Relaxed crystal structures

Y4AsSe3 (I4/mmm), relaxed in r2SCAN:
{"group": "I4/mmm", "cell": {"a": 5.771, "c": 11.581}, "sites": [["Y", "4c", 0, 0.5, 0], ["Y", "4e", 0, 0, 0.2417], ["As", "2a", 0, 0, 0], ["Se", "2b", 0, 0, 0.5], ["Se", "4d", 0, 0.5, 0.25]]}

Y4SiS3 (I4/mmm), relaxed in r2SCAN:
{"group": "I4/mmm", "cell": {"a": 5.614, "c": 11.264}, "sites": [["Y", "4c", 0, 0.5, 0], ["Y", "4e", 0, 0, 0.247], ["Si", "2a", 0, 0, 0], ["S", "2b", 0, 0, 0.5], ["S", "4d", 0, 0.5, 0.25]]}

Y4ZnGa3 (Imm2), relaxed in r2SCAN:
{"group": "Imm2", "cell": {"a": 4.039, "b": 4.308, "c": 21.902}, "sites": [["Y", "2a", 0, 0, 0], ["Y", "2a", 0, 0, 0.392], ["Y", "2b", 0, 0.5, 0.1441], ["Y", "2b", 0, 0.5, 0.7531], ["Zn", "2a", 0, 0, 0.5365], ["Ga", "2a", 0, 0, 0.8585], ["Ga", "2b", 0, 0.5, 0.2855], ["Ga", "2b", 0, 0.5, 0.6099]]}

Y4ZrSi3 (P-31m), relaxed in r2SCAN:
{"group": "P-31m", "cell": {"a": 8.347, "c": 6.223}, "sites": [["Y", "2c", "1/3", "2/3", 0], ["Y", "6k", 0.2455, 0, 0.2564], ["Zr", "2d", "1/3", "2/3", 0.5], ["Si", "6k", 0.3987, 0, 0.724]]}

LiY4Mg3 (R-3m), relaxed in r2SCAN:
{"group": "R-3m", "cell": {"a": 5.376, "c": 26.345}, "sites": [["Li", "3a", 0, 0, 0], ["Y", "6c", 0, 0, 0.1239], ["Y", "6c", 0, 0, 0.3741], ["Mg", "3b", 0, 0, 0.5], ["Mg", "6c", 0, 0, 0.2484]]}

Y4TeSe3 (P63/mmc), relaxed in r2SCAN:
{"group": "P6_3/mmc", "cell": {"a": 4.104, "c": 27.629}, "sites": [["Y", "4e", 0, 0, 0.1766], ["Y", "4f", "1/3", "2/3", 0.0633], ["Te", "2c", "1/3", "2/3", 0.25], ["Se", "2a", 0, 0, 0], ["Se", "4f", "1/3", "2/3", 0.6196]]}

Y4CoGa3 (Pmm2), relaxed in r2SCAN:
{"group": "Pmm2", "cell": {"a": 4.121, "b": 4.157, "c": 10.808}, "sites": [["Y", "1a", 0, 0, 0], ["Y", "1b", 0, 0.5, 0.2944], ["Y", "1c", 0.5, 0, 0.5168], ["Y", "1d", 0.5, 0.5, 0.7908], ["Co", "1a", 0, 0, 0.7145], ["Ga", "1b", 0, 0.5, 0.5828], ["Ga", "1c", 0.5, 0, 0.2242], ["Ga", "1d", 0.5, 0.5, 0.0795]]}

Y4ZnSi3 (Pmm2), relaxed in r2SCAN:
{"group": "Pmm2", "cell": {"a": 3.931, "b": 4.244, "c": 10.71}, "sites": [["Y", "1a", 0, 0, 0], ["Y", "1b", 0, 0.5, 0.4941], ["Y", "1c", 0.5, 0, 0.2775], ["Y", "1d", 0.5, 0.5, 0.78], ["Zn", "1a", 0, 0, 0.7061], ["Si", "1b", 0, 0.5, 0.2135], ["Si", "1c", 0.5, 0, 0.5625], ["Si", "1d", 0.5, 0.5, 0.0659]]}

Y4Bi3Te (I4/mmm), relaxed in r2SCAN:
{"group": "I4/mmm", "cell": {"a": 6.286, "c": 12.56}, "sites": [["Y", "4c", 0, 0.5, 0], ["Y", "4e", 0, 0, 0.2479], ["Bi", "2a", 0, 0, 0], ["Bi", "4d", 0, 0.5, 0.25], ["Te", "2b", 0, 0, 0.5]]}

Y5Si3 (P63/mcm), relaxed in r2SCAN:
{"group": "P6_3/mcm", "cell": {"a": 8.455, "c": 6.399}, "sites": [["Y", "4d", "1/3", "2/3", 0], ["Y", "6g", 0.2436, 0, 0.25], ["Si", "6g", 0.6062, 0, 0.25]]}
